Relaxed structures from a DFT study of SiHCl2 adsorbed on Si-terminated TaSi2(10-12)

They can include metastable forms and reference structures, such as a clean host or a free molecule. Learned potentials proposed many of the starting structures, and made any amorphous part.

A slab (Cl2HSi61Ta27), relaxed in rev-vdW-DF2 with the first 45 atoms held:
91
Lattice="14.3049 0 0 -4.6427 10.6756 0 0 0 25" pbc="T T F"
Si 10.787 1.638 6
Si 6.519 2.264 6.038
Si -0.298 5.197 6
Si 9.74 5.822 6.038
Si 2.923 8.755 6
Si -1.344 9.381 6.038
Si 13.721 0.529 6.488
Si 2.636 4.087 6.488
Si 5.857 7.646 6.488
Ta 8.317 0.564 6.88
Si 4.068 1.101 6.86
Ta 11.538 4.123 6.88
Si 7.289 4.66 6.86
Ta 0.454 7.681 6.88
Si 10.509 8.218 6.86
Ta 0.257 3.004 7.31
Ta 3.478 6.563 7.31
Ta 6.698 10.121 7.31
Ta 1.67 0.107 7.74
Ta 4.891 3.665 7.74
Ta 8.112 7.224 7.74
Si 9.069 3.049 7.759
Si -2.015 6.607 7.759
Si 1.205 10.166 7.759
Si 12.182 1.921 8.132
Si 1.098 5.48 8.132
Si 4.319 9.038 8.132
Si 6.761 2.045 8.581
Si 2.493 2.671 8.62
Si 9.981 5.604 8.581
Si 5.714 6.229 8.62
Si -1.103 9.162 8.581
Si 8.935 9.788 8.62
Si 9.695 0.936 9.069
Si -1.389 4.494 9.069
Si 1.831 8.053 9.069
Si 0.042 1.508 9.442
Si 3.263 5.067 9.442
Si 6.483 8.625 9.442
Ta 4.291 0.971 9.461
Ta 7.512 4.53 9.461
Ta 10.733 8.088 9.461
Ta 10.536 3.411 9.891
Ta -0.548 6.97 9.891
Ta 2.672 10.528 9.891
Ta 11.947 0.515 10.304
Si 5.059 3.442 10.333
Ta 0.863 4.081 10.299
Si 8.264 7.005 10.312
Ta 4.086 7.63 10.303
Si -2.822 10.557 10.311
Si 8.171 2.323 10.742
Si 11.392 5.89 10.687
Si 0.312 9.446 10.7
Si 2.686 2.453 11.209
Si 12.782 3.082 11.163
Si 1.689 6.642 11.174
Si 4.914 10.198 11.174
Si 5.928 6.004 11.253
Si 9.144 9.574 11.256
Si 5.658 1.354 11.697
Si 8.855 4.931 11.703
Si -2.225 8.479 11.718
Ta 0.285 1.408 12.025
Ta 3.493 4.97 12.016
Ta 6.726 8.521 12.032
Si 10.43 1.903 12.194
Si -0.679 5.48 12.204
Si 2.565 9.012 12.197
Ta 3.314 0.241 12.384
Ta 9.758 7.347 12.395
Ta 6.526 3.775 12.514
Ta 11.151 4.485 12.822
Ta 0.039 8.012 12.835
Si 12.229 0.271 12.946
Ta 7.911 0.92 12.939
Si 1.124 3.816 12.941
Si 4.359 7.349 12.95
Si 4.085 2.693 13.204
Si -3.726 9.784 13.249
Si 7.352 6.242 13.255
Si 0.959 10.34 13.537
Si 12.786 2.67 13.571
Si 8.984 3.358 13.579
Si 1.65 6.176 13.581
Si -2.223 6.872 13.616
Si 4.924 9.747 13.569
H 7.671 1.26 14.819
Si 6.695 2.586 14.863
Cl 5.203 1.728 16.116
Cl 7.805 3.553 16.389

A slab (Cl2HSi61Ta27), relaxed in rev-vdW-DF2 with the first 45 atoms held:
91
Lattice="14.3049 0 0 -4.6427 10.6756 0 0 0 25" pbc="T T F"
Si 10.787 1.638 6
Si 6.519 2.264 6.038
Si -0.298 5.197 6
Si 9.74 5.822 6.038
Si 2.923 8.755 6
Si -1.344 9.381 6.038
Si 13.721 0.529 6.488
Si 2.636 4.087 6.488
Si 5.857 7.646 6.488
Ta 8.317 0.564 6.88
Si 4.068 1.101 6.86
Ta 11.538 4.123 6.88
Si 7.289 4.66 6.86
Ta 0.454 7.681 6.88
Si 10.509 8.218 6.86
Ta 0.257 3.004 7.31
Ta 3.478 6.563 7.31
Ta 6.698 10.121 7.31
Ta 1.67 0.107 7.74
Ta 4.891 3.665 7.74
Ta 8.112 7.224 7.74
Si 9.069 3.049 7.759
Si -2.015 6.607 7.759
Si 1.205 10.166 7.759
Si 12.182 1.921 8.132
Si 1.098 5.48 8.132
Si 4.319 9.038 8.132
Si 6.761 2.045 8.581
Si 2.493 2.671 8.62
Si 9.981 5.604 8.581
Si 5.714 6.229 8.62
Si -1.103 9.162 8.581
Si 8.935 9.788 8.62
Si 9.695 0.936 9.069
Si -1.389 4.494 9.069
Si 1.831 8.053 9.069
Si 0.042 1.508 9.442
Si 3.263 5.067 9.442
Si 6.483 8.625 9.442
Ta 4.291 0.971 9.461
Ta 7.512 4.53 9.461
Ta 10.733 8.088 9.461
Ta 10.536 3.411 9.891
Ta -0.548 6.97 9.891
Ta 2.672 10.528 9.891
Ta 11.948 0.509 10.296
Si 5.055 3.447 10.331
Ta 0.862 4.075 10.299
Si 8.277 7.012 10.314
Ta 4.093 7.625 10.296
Si -2.819 10.559 10.31
Si 8.173 2.332 10.705
Si 11.398 5.881 10.693
Si 0.315 9.442 10.694
Si 2.696 2.446 11.217
Si 12.78 3.083 11.168
Si 1.687 6.645 11.174
Si 4.902 10.206 11.173
Si 5.917 6 11.315
Si 9.146 9.576 11.257
Si 5.64 1.361 11.726
Si -2.207 8.481 11.712
Si 8.84 4.912 11.761
Ta 0.288 1.408 12.022
Ta 3.486 4.966 12.018
Ta 6.711 8.556 12.007
Si 10.427 1.903 12.176
Si -0.677 5.481 12.205
Si 2.526 9.043 12.198
Ta 3.321 0.226 12.384
Ta 9.792 7.347 12.38
Ta 6.53 3.757 12.474
Ta 7.914 0.9 12.838
Ta 11.131 4.471 12.832
Ta 0.051 8.034 12.839
Si 12.224 0.259 12.945
Si 1.124 3.826 12.943
Si 4.303 7.388 12.933
Si 4.051 2.659 13.235
Si -3.716 9.781 13.244
Si 7.433 6.4 13.26
Si 12.765 2.643 13.569
Si 8.935 3.231 13.602
Si 1.668 6.197 13.581
Si -2.209 6.865 13.609
Si 4.891 9.75 13.581
Si 1.005 10.424 13.622
H 6.091 3.663 14.408
Si 6.595 5.08 14.968
Cl 4.89 5.695 15.977
Cl 7.918 4.551 16.468

A slab (Cl2HSi61Ta27), relaxed in rev-vdW-DF2 with the first 45 atoms held:
91
Lattice="14.3049 0 0 -4.6427 10.6756 0 0 0 25" pbc="T T F"
Si 10.787 1.638 6
Si 6.519 2.264 6.038
Si -0.298 5.197 6
Si 9.74 5.822 6.038
Si 2.923 8.755 6
Si -1.344 9.381 6.038
Si 13.721 0.529 6.488
Si 2.636 4.087 6.488
Si 5.857 7.646 6.488
Ta 8.317 0.564 6.88
Si 4.068 1.101 6.86
Ta 11.538 4.123 6.88
Si 7.289 4.66 6.86
Ta 0.454 7.681 6.88
Si 10.509 8.218 6.86
Ta 0.257 3.004 7.31
Ta 3.478 6.563 7.31
Ta 6.698 10.121 7.31
Ta 1.67 0.107 7.74
Ta 4.891 3.665 7.74
Ta 8.112 7.224 7.74
Si 9.069 3.049 7.759
Si -2.015 6.607 7.759
Si 1.205 10.166 7.759
Si 12.182 1.921 8.132
Si 1.098 5.48 8.132
Si 4.319 9.038 8.132
Si 6.761 2.045 8.581
Si 2.493 2.671 8.62
Si 9.981 5.604 8.581
Si 5.714 6.229 8.62
Si -1.103 9.162 8.581
Si 8.935 9.788 8.62
Si 9.695 0.936 9.069
Si -1.389 4.494 9.069
Si 1.831 8.053 9.069
Si 0.042 1.508 9.442
Si 3.263 5.067 9.442
Si 6.483 8.625 9.442
Ta 4.291 0.971 9.461
Ta 7.512 4.53 9.461
Ta 10.733 8.088 9.461
Ta 10.536 3.411 9.891
Ta -0.548 6.97 9.891
Ta 2.672 10.528 9.891
Ta 11.95 0.508 10.297
Si 5.054 3.455 10.329
Ta 0.854 4.075 10.282
Si 8.285 7.014 10.309
Ta 4.099 7.633 10.342
Si -2.816 10.555 10.322
Si 8.196 2.322 10.698
Si 11.396 5.884 10.695
Si 0.318 9.436 10.694
Si 2.65 2.431 11.23
Si 12.772 3.082 11.163
Si 5.978 6.023 11.18
Si 1.688 6.652 11.166
Si 9.162 9.576 11.246
Si 4.901 10.208 11.179
Si 5.669 1.309 11.697
Si 8.862 4.89 11.732
Si -2.215 8.486 11.714
Ta 0.265 1.407 12.024
Ta 3.504 4.98 12.033
Ta 6.744 8.566 11.991
Si 10.414 1.931 12.197
Si -0.689 5.483 12.2
Si 2.53 9.031 12.176
Ta 3.327 0.223 12.407
Ta 9.77 7.345 12.398
Ta 6.523 3.786 12.468
Ta 7.93 0.909 12.839
Ta 11.125 4.477 12.838
Ta 0.047 8.02 12.836
Si 12.199 0.294 12.938
Si 1.096 3.83 12.919
Si 4.394 7.533 13
Si 4.193 2.766 13.131
Si 7.398 6.316 13.226
Si -3.738 9.783 13.259
Si 12.766 2.664 13.565
Si 8.907 3.278 13.639
Si 1.688 6.201 13.58
Si -2.212 6.87 13.616
Si 4.994 9.844 13.619
Si 1.083 10.327 13.619
H 5.733 2.93 13.981
Si 5.214 5.514 14.013
Cl 3.369 1.6 14.772
Cl 4.801 5.314 16.044

A slab (Cl2HSi61Ta27), relaxed in rev-vdW-DF2 with the first 45 atoms held:
91
Lattice="14.3049 0 0 -4.6427 10.6756 0 0 0 25" pbc="T T F"
Si 10.787 1.638 6
Si 6.519 2.264 6.038
Si -0.298 5.197 6
Si 9.74 5.822 6.038
Si 2.923 8.755 6
Si -1.344 9.381 6.038
Si 13.721 0.529 6.488
Si 2.636 4.087 6.488
Si 5.857 7.646 6.488
Ta 8.317 0.564 6.88
Si 4.068 1.101 6.86
Ta 11.538 4.123 6.88
Si 7.289 4.66 6.86
Ta 0.454 7.681 6.88
Si 10.509 8.218 6.86
Ta 0.257 3.004 7.31
Ta 3.478 6.563 7.31
Ta 6.698 10.121 7.31
Ta 1.67 0.107 7.74
Ta 4.891 3.665 7.74
Ta 8.112 7.224 7.74
Si 9.069 3.049 7.759
Si -2.015 6.607 7.759
Si 1.205 10.166 7.759
Si 12.182 1.921 8.132
Si 1.098 5.48 8.132
Si 4.319 9.038 8.132
Si 6.761 2.045 8.581
Si 2.493 2.671 8.62
Si 9.981 5.604 8.581
Si 5.714 6.229 8.62
Si -1.103 9.162 8.581
Si 8.935 9.788 8.62
Si 9.695 0.936 9.069
Si -1.389 4.494 9.069
Si 1.831 8.053 9.069
Si 0.042 1.508 9.442
Si 3.263 5.067 9.442
Si 6.483 8.625 9.442
Ta 4.291 0.971 9.461
Ta 7.512 4.53 9.461
Ta 10.733 8.088 9.461
Ta 10.536 3.411 9.891
Ta -0.548 6.97 9.891
Ta 2.672 10.528 9.891
Ta 11.951 0.516 10.302
Si 5.039 3.439 10.301
Ta 0.861 4.074 10.299
Si 8.272 7 10.308
Ta 4.083 7.633 10.304
Si -2.815 10.566 10.307
Si 8.181 2.312 10.694
Si 11.4 5.886 10.71
Si 0.312 9.444 10.694
Si 12.774 3.079 11.154
Si 5.923 6.027 11.234
Si 1.695 6.637 11.169
Si 4.917 10.194 11.178
Si 2.701 2.464 11.259
Si 9.14 9.586 11.262
Si 5.644 1.362 11.712
Si 8.893 4.918 11.747
Si -2.205 8.493 11.691
Ta 0.291 1.405 12.016
Ta 3.515 4.968 12.022
Ta 6.736 8.532 12.02
Si 10.38 1.945 12.232
Si -0.684 5.492 12.208
Si 2.532 9.023 12.202
Ta 3.321 0.237 12.38
Ta 6.515 3.808 12.37
Ta 9.762 7.362 12.38
Ta 7.899 0.871 12.813
Ta 0.048 8.025 12.835
Si 1.131 3.832 12.933
Ta 11.186 4.493 12.893
Si 12.18 0.266 12.953
Si 4.362 7.358 12.952
Si 4.162 2.671 13.235
Si 7.333 6.255 13.228
Si -3.699 9.79 13.229
Si 12.823 2.624 13.536
Si 8.706 3.215 13.628
Si 1.683 6.206 13.574
Si -2.217 6.948 13.614
Si 4.856 9.704 13.58
Si 0.991 10.424 13.613
H 11.289 4.793 14.824
Si 9.962 4.067 15.361
Cl 9.196 5.572 16.538
Cl 10.75 2.605 16.585

A slab (Cl2HSi61Ta27), relaxed in rev-vdW-DF2 with the first 45 atoms held:
91
Lattice="14.3049 0 0 -4.6427 10.6756 0 0 0 25" pbc="T T F"
Si 10.787 1.638 6
Si 6.519 2.264 6.038
Si -0.298 5.197 6
Si 9.74 5.822 6.038
Si 2.923 8.755 6
Si -1.344 9.381 6.038
Si 13.721 0.529 6.488
Si 2.636 4.087 6.488
Si 5.857 7.646 6.488
Ta 8.317 0.564 6.88
Si 4.068 1.101 6.86
Ta 11.538 4.123 6.88
Si 7.289 4.66 6.86
Ta 0.454 7.681 6.88
Si 10.509 8.218 6.86
Ta 0.257 3.004 7.31
Ta 3.478 6.563 7.31
Ta 6.698 10.121 7.31
Ta 1.67 0.107 7.74
Ta 4.891 3.665 7.74
Ta 8.112 7.224 7.74
Si 9.069 3.049 7.759
Si -2.015 6.607 7.759
Si 1.205 10.166 7.759
Si 12.182 1.921 8.132
Si 1.098 5.48 8.132
Si 4.319 9.038 8.132
Si 6.761 2.045 8.581
Si 2.493 2.671 8.62
Si 9.981 5.604 8.581
Si 5.714 6.229 8.62
Si -1.103 9.162 8.581
Si 8.935 9.788 8.62
Si 9.695 0.936 9.069
Si -1.389 4.494 9.069
Si 1.831 8.053 9.069
Si 0.042 1.508 9.442
Si 3.263 5.067 9.442
Si 6.483 8.625 9.442
Ta 4.291 0.971 9.461
Ta 7.512 4.53 9.461
Ta 10.733 8.088 9.461
Ta 10.536 3.411 9.891
Ta -0.548 6.97 9.891
Ta 2.672 10.528 9.891
Ta 11.946 0.516 10.306
Si 5.049 3.441 10.329
Ta 0.862 4.078 10.298
Si 8.265 7.005 10.312
Ta 4.085 7.632 10.303
Si -2.821 10.559 10.31
Si 8.178 2.316 10.743
Si 11.395 5.89 10.691
Si 0.312 9.447 10.698
Si 2.692 2.458 11.224
Si 12.779 3.082 11.165
Si 5.926 6 11.234
Si 1.689 6.641 11.172
Si 4.907 10.209 11.188
Si 9.146 9.578 11.257
Si 5.671 1.365 11.711
Si 8.871 4.929 11.701
Si -2.222 8.482 11.717
Ta 0.289 1.411 12.022
Ta 3.495 4.968 12.014
Ta 6.726 8.527 12.025
Si 10.421 1.904 12.211
Si -0.677 5.476 12.2
Si 2.569 9.015 12.203
Ta 3.318 0.242 12.389
Ta 9.765 7.352 12.395
Ta 6.548 3.803 12.481
Ta 11.148 4.485 12.833
Ta 0.039 8.006 12.832
Ta 7.913 0.909 12.94
Si 1.133 3.813 12.941
Si 12.234 0.265 12.951
Si 4.371 7.335 12.952
Si 4.128 2.685 13.223
Si 7.349 6.263 13.227
Si -3.724 9.787 13.252
Si 0.957 10.339 13.523
Si 12.779 2.659 13.569
Si 8.956 3.352 13.563
Si 1.665 6.183 13.577
Si -2.216 6.87 13.617
Si 4.917 9.725 13.578
Si 6.535 3.515 15.083
Cl 7.356 1.434 15.549
H 7.423 4.24 16.045
Cl 4.741 3.479 16.231
